Relaxed structures from a DFT study of an adlayer of ScCp on Al/Sc-terminated Al3Sc(111)

They can include metastable forms and reference structures, such as a clean host or a free molecule. Learned potentials proposed many of the starting structures, and made any amorphous part.

A slab (Al48C15H15Sc19), relaxed in rev-vdW-DF2 with the first 32 atoms held:
97
Lattice="11.5808 0 0 -5.7904 10.0292 0 0 0 27.5" pbc="T T F"
Sc 0 0 6
Al 2.895 0 6
Sc 5.79 0 6
Al 8.686 0 6
Al -1.448 2.507 6
Al 1.448 2.507 6
Al 4.343 2.507 6
Al 7.238 2.507 6
Sc -2.895 5.015 6
Al 0 5.015 6
Sc 2.895 5.015 6
Al 5.79 5.015 6
Al -4.343 7.522 6
Al -1.448 7.522 6
Al 1.448 7.522 6
Al 4.343 7.522 6
Al 1.448 0.836 8.364
Al 4.343 0.836 8.364
Al 7.238 0.836 8.364
Al 10.133 0.836 8.364
Sc 0 3.343 8.364
Al 2.895 3.343 8.364
Sc 5.79 3.343 8.364
Al 8.686 3.343 8.364
Al -1.448 5.85 8.364
Al 1.448 5.85 8.364
Al 4.343 5.85 8.364
Al 7.238 5.85 8.364
Sc -2.895 8.358 8.364
Al 0 8.358 8.364
Sc 2.895 8.358 8.364
Al 5.79 8.358 8.364
Sc 2.891 1.676 10.707
Sc 8.683 1.668 10.739
Sc -0.004 6.688 10.701
Al 2.891 6.704 10.741
Sc 5.795 6.687 10.701
Al 0.007 1.684 10.768
Al 5.777 1.686 10.772
Al -1.434 4.173 10.77
Al 1.422 4.164 10.777
Al 4.365 4.162 10.778
Al 7.222 4.175 10.772
Al -2.899 6.691 10.784
Al -4.332 9.195 10.773
Al -1.464 9.197 10.775
Al 1.45 9.194 10.756
Al 4.338 9.195 10.752
Al -1.307 2.576 13.096
Al 7.092 2.577 13.096
Sc 2.893 5.058 13.1
Al 1.402 7.491 13.098
Al 4.387 7.485 13.088
Al 2.892 9.991 13.145
Al 2.893 0.089 13.159
Al 1.468 2.55 13.234
Al 0.018 5.007 13.215
Al 5.764 5.01 13.221
Sc 8.683 4.976 13.181
Al -1.395 7.467 13.159
Al 7.181 7.469 13.163
Sc 0.014 10.025 13.173
Sc 5.777 10.023 13.173
Al 4.319 2.549 13.261
Sc 8.693 1.885 15.282
Sc 2.896 8.197 15.371
Sc -2.906 8.41 15.374
H 8.653 5.037 15.9
H 2.985 5.143 16.243
C 8.68 4.081 16.436
H 2.337 1.211 16.64
H -0.704 3.699 16.65
H 6.508 3.624 16.73
C 2.876 6.12 16.717
H 0.661 6.434 16.698
C -1.729 3.401 16.866
C 7.55 3.362 16.91
C 2.56 0.21 17.004
C 1.652 6.791 16.978
H 4.796 0.201 17.068
H 4.996 6.689 17.153
C 3.935 6.927 17.213
H -5.262 9.324 17.224
C -1.934 9.704 17.229
C -4.18 9.229 17.31
C 8.021 2.228 17.621
C 9.446 2.253 17.593
C 1.953 8.016 17.628
C -3.472 8.068 17.728
C -2.083 8.363 17.68
C 3.367 8.101 17.776
H -1.277 7.68 17.946
H -3.911 7.12 18.037
H 1.23 8.758 17.966
H 7.403 1.482 18.117
H 10.11 1.53 18.063
H 3.911 8.911 18.258

A slab (Al48C15H15Sc19), relaxed in rev-vdW-DF2 with the first 32 atoms held:
97
Lattice="11.5808 0 0 -5.7904 10.0292 0 0 0 27.5" pbc="T T F"
Sc 0 0 6
Al 2.895 0 6
Sc 5.79 0 6
Al 8.686 0 6
Al -1.448 2.507 6
Al 1.448 2.507 6
Al 4.343 2.507 6
Al 7.238 2.507 6
Sc -2.895 5.015 6
Al 0 5.015 6
Sc 2.895 5.015 6
Al 5.79 5.015 6
Al -4.343 7.522 6
Al -1.448 7.522 6
Al 1.448 7.522 6
Al 4.343 7.522 6
Al 1.448 0.836 8.364
Al 4.343 0.836 8.364
Al 7.238 0.836 8.364
Al 10.133 0.836 8.364
Sc 0 3.343 8.364
Al 2.895 3.343 8.364
Sc 5.79 3.343 8.364
Al 8.686 3.343 8.364
Al -1.448 5.85 8.364
Al 1.448 5.85 8.364
Al 4.343 5.85 8.364
Al 7.238 5.85 8.364
Sc -2.895 8.358 8.364
Al 0 8.358 8.364
Sc 2.895 8.358 8.364
Al 5.79 8.358 8.364
Sc 2.892 1.677 10.707
Sc 8.682 1.665 10.743
Sc -0.006 6.684 10.693
Al 2.892 6.7 10.739
Sc 5.796 6.688 10.702
Al 0.006 1.685 10.772
Al 5.777 1.686 10.773
Al -1.434 4.169 10.772
Al 1.424 4.163 10.78
Al 4.363 4.163 10.779
Al 7.221 4.174 10.772
Al -2.901 6.692 10.781
Al -4.331 9.196 10.774
Al -1.463 9.199 10.771
Al 1.449 9.193 10.751
Al 4.338 9.194 10.757
Al -1.312 2.572 13.113
Al 7.093 2.578 13.098
Sc 2.891 5.064 13.116
Al -1.392 7.462 13.142
Al 1.393 7.485 13.069
Al 4.39 7.488 13.09
Al 2.895 9.967 13.148
Al 2.897 0.093 13.158
Al 1.469 2.551 13.237
Al 0.012 5.004 13.212
Al 5.767 5.007 13.212
Sc 8.684 4.977 13.174
Al 7.189 7.473 13.173
Sc 0.018 10.024 13.171
Sc 5.782 10.024 13.176
Al 4.319 2.55 13.264
Sc 8.672 1.841 15.285
Sc 2.836 8.121 15.363
Sc -2.867 8.41 15.369
H 2.703 4.961 15.93
H -2.845 4.955 16.01
C 8.717 3.988 16.522
C 2.782 5.905 16.478
H 4.992 6.207 16.624
H 2.579 1.201 16.713
H -0.687 3.513 16.756
H 6.524 3.598 16.762
H 0.638 6.43 16.842
H -5.366 9.613 16.839
C -1.727 3.247 16.944
C 7.553 3.293 16.948
C 3.987 6.54 16.88
C 2.578 0.163 17.041
C 1.693 6.657 16.994
C -4.346 9.338 17.107
C -2.077 9.444 17.448
H -1.054 9.814 17.494
C 7.969 2.117 17.623
C 9.394 2.088 17.621
C 3.645 7.693 17.635
C -3.912 8.062 17.561
H 7.043 7.186 17.72
C 2.223 7.763 17.707
C -2.508 8.127 17.772
H 10.02 1.323 18.075
H 7.315 1.375 18.078
H -1.876 7.313 18.126
H 4.344 8.387 18.097
H 1.646 8.524 18.23

A slab (Al48C20H20Sc20), relaxed in rev-vdW-DF2 with the first 32 atoms held:
108
Lattice="11.5808 0 0 -5.7904 10.0292 0 0 0 27.5" pbc="T T F"
Sc 0 0 6
Al 2.895 0 6
Sc 5.79 0 6
Al 8.686 0 6
Al -1.448 2.507 6
Al 1.448 2.507 6
Al 4.343 2.507 6
Al 7.238 2.507 6
Sc -2.895 5.015 6
Al 0 5.015 6
Sc 2.895 5.015 6
Al 5.79 5.015 6
Al -4.343 7.522 6
Al -1.448 7.522 6
Al 1.448 7.522 6
Al 4.343 7.522 6
Al 1.448 0.836 8.364
Al 4.343 0.836 8.364
Al 7.238 0.836 8.364
Al 10.133 0.836 8.364
Sc 0 3.343 8.364
Al 2.895 3.343 8.364
Sc 5.79 3.343 8.364
Al 8.686 3.343 8.364
Al -1.448 5.85 8.364
Al 1.448 5.85 8.364
Al 4.343 5.85 8.364
Al 7.238 5.85 8.364
Sc -2.895 8.358 8.364
Al 0 8.358 8.364
Sc 2.895 8.358 8.364
Al 5.79 8.358 8.364
Sc 2.898 1.667 10.732
Sc 8.688 1.667 10.732
Sc 0.004 6.69 10.688
Sc 5.795 6.69 10.688
Al 0.002 1.686 10.782
Al 5.792 1.686 10.782
Al -1.438 4.173 10.77
Al 1.434 4.175 10.764
Al 4.353 4.173 10.77
Al 7.224 4.175 10.764
Al -2.899 6.704 10.766
Al 2.891 6.704 10.766
Al -4.334 9.193 10.775
Al -1.437 9.2 10.769
Al 1.456 9.193 10.775
Al 4.353 9.2 10.77
Al 1.371 2.604 13.102
Al 7.161 2.604 13.102
Al -0.006 5.015 13.136
Al 5.784 5.015 13.136
Al -1.395 7.502 13.07
Al 4.395 7.502 13.071
Al -2.87 9.914 13.115
Al 2.92 9.915 13.116
Sc 0.021 0.035 13.234
Sc 5.811 0.034 13.234
Al -1.399 2.588 13.15
Al 4.392 2.587 13.151
Sc -2.898 5.04 13.174
Sc 2.893 5.04 13.174
Al 1.386 7.479 13.159
Al 7.176 7.479 13.159
Sc 2.755 1.583 15.274
Sc 8.548 1.586 15.274
Sc -2.842 8.109 15.444
Sc 2.946 8.11 15.445
H -2.607 4.862 15.669
H 3.169 4.864 15.675
H -0.313 6.277 15.833
H 5.471 6.27 15.83
H -0.286 0.933 15.99
H 5.508 0.954 16.005
C -2.452 5.779 16.255
C 3.331 5.781 16.26
C -1.223 6.481 16.393
C 4.563 6.478 16.392
C 0.643 1.159 16.523
C 6.44 1.173 16.535
H 0.617 3.387 16.681
H 6.428 3.402 16.692
C 1.11 2.441 16.901
C 6.916 2.453 16.91
C 1.583 0.192 16.977
C 7.376 0.202 16.983
H -4.392 9.142 16.988
H 1.397 9.152 16.993
C -3.391 6.352 17.155
C 2.397 6.359 17.162
H 1.37 6.035 17.317
H 7.163 6.023 17.306
C -1.41 7.502 17.362
C 4.383 7.503 17.359
C 2.342 2.269 17.595
C 8.151 2.274 17.597
C 2.633 0.881 17.652
C 8.434 0.885 17.652
H -0.659 8.214 17.701
H 5.138 8.213 17.694
C -2.746 7.409 17.842
C 3.048 7.416 17.844
H 2.957 3.067 18.01
H 8.772 3.069 18.009
H 3.497 0.428 18.135
H 9.298 0.427 18.131
H -3.189 8.029 18.619
H 2.61 8.039 18.621

A slab (Al48C20H20Sc20), relaxed in rev-vdW-DF2 with the first 32 atoms held:
108
Lattice="11.5808 0 0 -5.7904 10.0292 0 0 0 27.5" pbc="T T F"
Sc 0 0 6
Al 2.895 0 6
Sc 5.79 0 6
Al 8.686 0 6
Al -1.448 2.507 6
Al 1.448 2.507 6
Al 4.343 2.507 6
Al 7.238 2.507 6
Sc -2.895 5.015 6
Al 0 5.015 6
Sc 2.895 5.015 6
Al 5.79 5.015 6
Al -4.343 7.522 6
Al -1.448 7.522 6
Al 1.448 7.522 6
Al 4.343 7.522 6
Al 1.448 0.836 8.364
Al 4.343 0.836 8.364
Al 7.238 0.836 8.364
Al 10.133 0.836 8.364
Sc 0 3.343 8.364
Al 2.895 3.343 8.364
Sc 5.79 3.343 8.364
Al 8.686 3.343 8.364
Al -1.448 5.85 8.364
Al 1.448 5.85 8.364
Al 4.343 5.85 8.364
Al 7.238 5.85 8.364
Sc -2.895 8.358 8.364
Al 0 8.358 8.364
Sc 2.895 8.358 8.364
Al 5.79 8.358 8.364
Sc 2.888 1.663 10.715
Sc 8.678 1.664 10.712
Sc -0.007 6.691 10.693
Sc 5.783 6.691 10.694
Al -0.003 1.676 10.771
Al 5.788 1.676 10.773
Al -1.447 4.173 10.759
Al 1.422 4.167 10.778
Al 4.344 4.173 10.76
Al 7.212 4.167 10.78
Al -2.904 6.699 10.777
Al 2.887 6.699 10.778
Al -4.35 9.196 10.768
Al -1.454 9.191 10.773
Al 1.44 9.197 10.765
Al 4.336 9.191 10.773
Al 2.904 0.026 13.148
Al 8.696 0.03 13.14
Al -1.379 2.553 13.069
Al 1.365 2.572 13.146
Al 4.414 2.554 13.072
Al -1.432 7.472 13.142
Al 1.397 7.467 13.103
Al 4.358 7.473 13.148
Al 7.186 7.468 13.108
Al 7.16 2.57 13.155
Al -0.015 5.021 13.155
Sc 2.888 4.985 13.178
Al 5.776 5.021 13.158
Sc 8.678 4.987 13.177
Sc -5.785 10.024 13.226
Sc 0.008 10.021 13.228
Sc 2.954 1.928 15.402
Sc 8.758 1.915 15.412
Sc -3.04 8.375 15.363
Sc 2.734 8.393 15.356
H -2.662 5.131 15.727
H 3.15 5.143 15.729
H -0.336 3.771 15.849
H 5.455 3.752 15.879
H -0.319 8.986 16.014
H 5.495 8.829 16.105
C 3.312 4.222 16.305
C 9.102 4.214 16.302
C -1.236 3.537 16.417
C 4.545 3.529 16.434
C 6.427 8.646 16.645
C 0.595 8.761 16.57
H 0.594 6.528 16.689
H 6.523 6.416 16.756
C 1.072 7.476 16.932
H 7.132 0.78 17.048
C 6.97 7.382 16.986
H 1.32 0.695 17.087
C -4.266 9.653 17.108
C 1.512 9.731 17.059
C 2.367 3.609 17.171
C 8.177 3.591 17.184
H 1.335 3.922 17.321
H 7.143 3.89 17.348
C -1.396 2.484 17.355
C 4.357 2.474 17.365
C 2.29 7.651 17.649
H -0.629 1.779 17.671
H 5.109 1.756 17.688
C -3.38 7.607 17.664
C -3.165 9.01 17.744
C 2.562 9.043 17.732
C 3.013 2.533 17.828
C 8.848 2.529 17.838
H -2.717 6.836 18.055
H 2.907 6.854 18.061
H -2.316 9.499 18.216
H 3.417 9.497 18.23
H 2.569 1.886 18.581
H 8.422 1.878 18.599

A slab (Al48C20H20Sc20), relaxed in rev-vdW-DF2 with the first 32 atoms held:
108
Lattice="11.5808 0 0 -5.7904 10.0292 0 0 0 27.5" pbc="T T F"
Sc 0 0 6
Al 2.895 0 6
Sc 5.79 0 6
Al 8.686 0 6
Al -1.448 2.507 6
Al 1.448 2.507 6
Al 4.343 2.507 6
Al 7.238 2.507 6
Sc -2.895 5.015 6
Al 0 5.015 6
Sc 2.895 5.015 6
Al 5.79 5.015 6
Al -4.343 7.522 6
Al -1.448 7.522 6
Al 1.448 7.522 6
Al 4.343 7.522 6
Al 1.448 0.836 8.364
Al 4.343 0.836 8.364
Al 7.238 0.836 8.364
Al 10.133 0.836 8.364
Sc 0 3.343 8.364
Al 2.895 3.343 8.364
Sc 5.79 3.343 8.364
Al 8.686 3.343 8.364
Al -1.448 5.85 8.364
Al 1.448 5.85 8.364
Al 4.343 5.85 8.364
Al 7.238 5.85 8.364
Sc -2.895 8.358 8.364
Al 0 8.358 8.364
Sc 2.895 8.358 8.364
Al 5.79 8.358 8.364
Sc 2.893 1.683 10.706
Sc 8.686 1.684 10.728
Sc -0.009 6.688 10.701
Sc 5.787 6.696 10.704
Al -0.01 1.689 10.768
Al 5.786 1.679 10.771
Al -1.447 4.186 10.765
Al 1.425 4.179 10.754
Al 4.361 4.179 10.76
Al 7.231 4.186 10.755
Al -2.908 6.705 10.779
Al 2.891 6.707 10.764
Al -4.348 9.189 10.786
Al -1.459 9.191 10.77
Al 1.448 9.188 10.769
Al 4.326 9.194 10.773
Al 2.86 0.064 13.085
Al 1.495 2.497 13.117
Al 4.318 2.513 13.131
Al 7.239 2.472 13.118
Al -1.375 2.592 13.132
Sc 2.875 4.989 13.138
Al -0.01 5.053 13.097
Al 5.749 5.079 13.098
Al -1.397 7.483 13.148
Al 2.846 9.915 13.097
Sc 5.751 0.005 13.217
Sc 11.527 0.044 13.213
Sc 8.64 4.995 13.209
Al 1.467 7.522 13.159
Al 4.296 7.519 13.154
Al 7.171 7.54 13.203
Sc 5.919 3.461 15.347
Sc 8.911 1.556 15.375
Sc -2.716 8.551 15.372
Sc 0.192 3.422 15.459
H 5.557 9.372 15.483
H 8.214 5.659 15.744
H 0.507 6.544 15.781
H 5.678 0.309 15.934
H 2.842 5.198 15.895
H 3.078 8.488 16.043
C 4.809 9.904 16.095
H 3.261 1.507 16.184
C 7.519 5.061 16.348
C 1.92 4.936 16.425
C 0.703 5.667 16.395
H 5.72 6.385 16.508
C 3.543 9.38 16.462
C -0.983 9.942 16.476
C 3.558 0.57 16.656
C 6.229 5.461 16.781
C 10.836 1.05 16.87
H 8.803 3.334 16.89
C 7.797 3.776 16.896
H 0.228 1.541 16.984
C -1.02 8.717 17.195
C -0.208 5.046 17.292
H -0.211 7.995 17.267
C 1.765 3.867 17.351
C 8.786 0.196 17.467
H -1.227 5.371 17.498
C -3.047 9.769 17.47
H 2.521 3.13 17.62
C 5.711 4.426 17.608
C 9.718 1.225 17.738
C 6.677 3.389 17.69
C -2.298 8.603 17.8
H -4.071 9.973 17.783
C 0.456 3.945 17.892
H 7.821 0.059 17.955
H 4.737 4.433 18.096
H 6.575 2.461 18.251
H -2.643 7.776 18.419
H 9.6 2.011 18.481
H 0.042 3.281 18.649

A slab (Al48C20H20Sc20), relaxed in rev-vdW-DF2 with the first 32 atoms held:
108
Lattice="11.5808 0 0 -5.7904 10.0292 0 0 0 27.5" pbc="T T F"
Sc 0 0 6
Al 2.895 0 6
Sc 5.79 0 6
Al 8.686 0 6
Al -1.448 2.507 6
Al 1.448 2.507 6
Al 4.343 2.507 6
Al 7.238 2.507 6
Sc -2.895 5.015 6
Al 0 5.015 6
Sc 2.895 5.015 6
Al 5.79 5.015 6
Al -4.343 7.522 6
Al -1.448 7.522 6
Al 1.448 7.522 6
Al 4.343 7.522 6
Al 1.448 0.836 8.364
Al 4.343 0.836 8.364
Al 7.238 0.836 8.364
Al 10.133 0.836 8.364
Sc 0 3.343 8.364
Al 2.895 3.343 8.364
Sc 5.79 3.343 8.364
Al 8.686 3.343 8.364
Al -1.448 5.85 8.364
Al 1.448 5.85 8.364
Al 4.343 5.85 8.364
Al 7.238 5.85 8.364
Sc -2.895 8.358 8.364
Al 0 8.358 8.364
Sc 2.895 8.358 8.364
Al 5.79 8.358 8.364
Sc 2.899 1.668 10.733
Sc 8.689 1.668 10.733
Sc 0.005 6.691 10.689
Sc 5.795 6.691 10.689
Al 0.003 1.687 10.78
Al 5.793 1.687 10.78
Al -1.437 4.174 10.768
Al 1.434 4.175 10.765
Al 4.353 4.174 10.768
Al 7.224 4.175 10.765
Al -2.899 6.704 10.766
Al 2.891 6.704 10.765
Al -4.335 9.194 10.775
Al -1.438 9.2 10.767
Al 1.456 9.194 10.776
Al 4.352 9.2 10.768
Al -1.393 2.591 13.142
Al 1.37 2.604 13.105
Al 4.398 2.591 13.144
Al 7.16 2.603 13.107
Al -0.004 5.018 13.138
Al 5.787 5.017 13.138
Al -1.397 7.502 13.068
Al 4.393 7.503 13.07
Al -2.876 9.92 13.114
Al 2.914 9.921 13.118
Sc 0.016 0.034 13.229
Sc 5.805 0.033 13.228
Sc -2.897 5.04 13.17
Sc 2.894 5.04 13.171
Al 1.388 7.482 13.164
Al 7.179 7.482 13.167
Sc 2.778 1.6 15.271
Sc 8.574 1.607 15.273
Sc -2.824 8.133 15.447
Sc 2.961 8.126 15.446
H -2.625 4.89 15.691
H 3.171 4.879 15.683
H -0.31 6.273 15.829
H 5.48 6.271 15.838
H -0.246 1.089 16.107
H 5.56 1.165 16.167
C -2.452 5.805 16.273
C 3.337 5.795 16.267
C -1.214 6.492 16.395
C 4.571 6.487 16.399
C 0.707 1.264 16.613
C 6.525 1.31 16.658
H 0.79 3.489 16.788
H 6.666 3.53 16.851
C 1.619 0.251 17.016
C 7.42 0.271 17.033
C 1.25 2.52 16.976
C 7.107 2.548 17.019
H -4.396 9.209 17.012
H 1.383 9.235 17.017
C -3.377 6.398 17.175
C 2.404 6.383 17.164
H 1.375 6.065 17.32
H 7.174 6.086 17.336
C -1.38 7.524 17.357
C 4.396 7.516 17.36
C 2.731 0.885 17.647
C 8.561 0.873 17.644
C 2.504 2.286 17.611
C 8.368 2.279 17.624
H -0.617 8.228 17.685
H 5.155 8.222 17.694
C 3.059 7.439 17.843
C -2.713 7.453 17.848
H 9.064 3.024 18.009
H 3.173 3.051 18.004
H 3.592 0.391 18.093
H 9.418 0.354 18.068
H -3.142 8.084 18.623
H 2.622 8.068 18.617

A slab (Al48C25H25Sc21), relaxed in rev-vdW-DF2 with the first 32 atoms held:
119
Lattice="11.5808 0 0 -5.7904 10.0292 0 0 0 27.5" pbc="T T F"
Sc 0 0 6
Al 2.895 0 6
Sc 5.79 0 6
Al 8.686 0 6
Al -1.448 2.507 6
Al 1.448 2.507 6
Al 4.343 2.507 6
Al 7.238 2.507 6
Sc -2.895 5.015 6
Al 0 5.015 6
Sc 2.895 5.015 6
Al 5.79 5.015 6
Al -4.343 7.522 6
Al -1.448 7.522 6
Al 1.448 7.522 6
Al 4.343 7.522 6
Al 1.448 0.836 8.364
Al 4.343 0.836 8.364
Al 7.238 0.836 8.364
Al 10.133 0.836 8.364
Sc 0 3.343 8.364
Al 2.895 3.343 8.364
Sc 5.79 3.343 8.364
Al 8.686 3.343 8.364
Al -1.448 5.85 8.364
Al 1.448 5.85 8.364
Al 4.343 5.85 8.364
Al 7.238 5.85 8.364
Sc -2.895 8.358 8.364
Al 0 8.358 8.364
Sc 2.895 8.358 8.364
Al 5.79 8.358 8.364
Sc 2.892 1.669 10.676
Sc 8.672 1.67 10.698
Al 1.424 4.185 10.744
Sc -0.005 6.706 10.747
Sc 5.806 6.696 10.728
Al -0.02 1.682 10.751
Al 5.787 1.694 10.751
Al -1.449 4.175 10.765
Al 4.335 4.189 10.768
Al 7.227 4.181 10.76
Al -2.894 6.723 10.815
Al 2.89 6.713 10.771
Al -4.329 9.184 10.779
Al -1.458 9.191 10.761
Al 1.45 9.196 10.754
Al 4.33 9.187 10.767
Al 1.353 2.513 13.007
Sc 5.77 0.004 13.127
Al 8.671 0.017 13.104
Al 4.347 2.533 13.078
Al 7.265 2.465 13.128
Al -0.073 4.916 13.092
Al 5.757 5.03 13.091
Al 4.413 7.5 13.129
Al -2.94 10.013 13.086
Al 10.112 2.509 13.162
Sc 2.835 5.025 13.219
Sc 8.636 5.009 13.182
Al 1.496 7.586 13.153
Sc 5.762 10.024 13.161
Al -1.398 7.484 13.298
Al -4.309 7.553 13.321
H 4.199 0.108 15.22
H 3.397 4.465 15.209
Sc 2.745 2.426 15.459
Sc 5.871 3.309 15.45
H 8.403 5.322 15.471
Sc 3.112 8.358 15.503
C 2.408 4.949 15.631
Sc 0.587 6.263 15.565
H 0.623 3.495 15.732
H 11.224 0.53 15.779
H 8.704 1.403 15.87
H 5.967 6.37 15.903
Sc -2.393 8.248 15.944
C 7.618 4.873 16.095
C 3.793 0.475 16.2
H -4.177 9.81 16.168
C 1.349 4.127 16.278
C 10.427 0.082 16.381
C 6.371 5.49 16.403
C 9.105 0.59 16.47
C 2.403 0.408 16.605
C 2.685 6.053 16.588
H 3.707 6.47 16.63
C 4.422 1.561 16.904
H -1.225 5.481 16.903
H 5.519 1.629 17.029
H 8.684 3.141 17.024
C 7.809 3.785 16.983
H 0.503 7.748 17.156
C -1.428 6.473 17.327
C 4.753 9.022 17.288
C -0.557 7.605 17.442
C 2.61 9.843 17.427
C 5.776 4.751 17.461
H 5.642 8.417 17.462
C 1.137 4.65 17.599
C 2.252 1.33 17.682
H 1.572 9.984 17.727
C 6.671 3.705 17.821
C 1.952 5.747 17.805
C 3.459 2.017 17.873
H 4.81 4.952 17.921
C 3.502 8.865 17.939
C -2.64 6.8 17.987
H -3.497 6.146 18.103
H 1.318 1.518 18.21
C -1.243 8.605 18.17
H 0.388 4.284 18.303
H -0.848 9.58 18.434
C -2.528 8.112 18.496
H 3.607 2.841 18.57
H 6.516 2.975 18.614
H 1.95 6.354 18.71
H 3.275 8.126 18.703
H -3.293 8.649 19.052

A slab (Al48C25H25Sc21), relaxed in rev-vdW-DF2 with the first 32 atoms held:
119
Lattice="11.5808 0 0 -5.7904 10.0292 0 0 0 27.5" pbc="T T F"
Sc 0 0 6
Al 2.895 0 6
Sc 5.79 0 6
Al 8.686 0 6
Al -1.448 2.507 6
Al 1.448 2.507 6
Al 4.343 2.507 6
Al 7.238 2.507 6
Sc -2.895 5.015 6
Al 0 5.015 6
Sc 2.895 5.015 6
Al 5.79 5.015 6
Al -4.343 7.522 6
Al -1.448 7.522 6
Al 1.448 7.522 6
Al 4.343 7.522 6
Al 1.448 0.836 8.364
Al 4.343 0.836 8.364
Al 7.238 0.836 8.364
Al 10.133 0.836 8.364
Sc 0 3.343 8.364
Al 2.895 3.343 8.364
Sc 5.79 3.343 8.364
Al 8.686 3.343 8.364
Al -1.448 5.85 8.364
Al 1.448 5.85 8.364
Al 4.343 5.85 8.364
Al 7.238 5.85 8.364
Sc -2.895 8.358 8.364
Al 0 8.358 8.364
Sc 2.895 8.358 8.364
Al 5.79 8.358 8.364
Sc 2.899 1.686 10.715
Sc 8.705 1.675 10.717
Sc 0.007 6.693 10.708
Sc 5.779 6.676 10.702
Al -4.343 9.184 10.749
Al -1.458 9.199 10.75
Al 0.004 1.689 10.771
Al 5.789 1.686 10.766
Al -1.433 4.18 10.772
Al 1.453 4.191 10.753
Al 4.353 4.182 10.775
Al 7.233 4.176 10.768
Al -2.907 6.692 10.754
Al 2.893 6.696 10.773
Al 1.45 9.196 10.791
Al 4.336 9.187 10.762
Al -1.563 7.546 13.016
Al 8.661 0.045 13.121
Al 1.469 2.487 13.115
Al 7.297 2.477 13.092
Al 4.405 2.573 13.147
Al 5.786 5.033 13.147
Al -0.027 5.108 13.107
Al 4.379 7.478 13.127
Al 7.227 7.506 13.138
Al -2.972 9.936 13.05
Sc 5.731 0.006 13.218
Al -1.419 2.522 13.182
Sc 2.856 5.013 13.195
Sc 8.689 4.996 13.191
Al 1.454 7.562 13.193
Sc 5.753 10.015 13.167
H 0.032 9.269 15.184
Sc 0.215 3.61 15.357
Sc 3.107 8.448 15.437
Sc 3.245 1.382 15.47
Sc 6.039 3.253 15.465
Sc -0.246 6.97 15.521
H -5.529 9.811 15.478
H -2.611 8.371 15.567
C -0.821 9.751 15.753
H 8.886 4.573 15.936
H 6.818 6.287 15.852
H 9.668 1.399 15.966
H 0.928 1.538 16.046
H 2.806 3.605 16.077
C -2.062 9.129 16.135
C 5.185 9.611 16.124
C 9.895 0.448 16.45
C 7.939 4.466 16.477
C 6.858 5.385 16.458
C 5.257 0.736 16.733
H 6.241 1.202 16.857
C 1.244 2.144 16.919
C 2.314 3.117 16.944
H 5.81 7.643 16.98
C 5.107 8.47 16.963
H 2.304 5.832 17.066
C 5.849 4.891 17.326
C 0.126 5.318 17.313
C 1.293 6.156 17.297
C -2.513 9.761 17.327
C 7.609 3.416 17.378
H 0.15 4.231 17.487
H 4.887 5.364 17.515
C 3.344 9.85 17.469
H 8.245 2.572 17.64
C 4.214 0.713 17.704
C 0.894 7.456 17.689
C -0.964 6.12 17.785
H 1.529 8.323 17.821
C 3.971 8.611 17.79
H -3.446 9.543 17.844
H 8.241 0.231 17.939
C 6.318 3.685 17.906
H -1.977 5.765 17.963
C -0.488 7.416 18.014
C 0.853 1.896 18.259
C 2.528 3.449 18.3
H -1.064 8.256 18.385
H 0.085 1.187 18.561
H 4.111 1.378 18.558
H 5.782 3.077 18.631
H 3.648 7.905 18.553
H 3.246 4.181 18.667
C 1.637 2.707 19.096
H 1.559 2.763 20.18
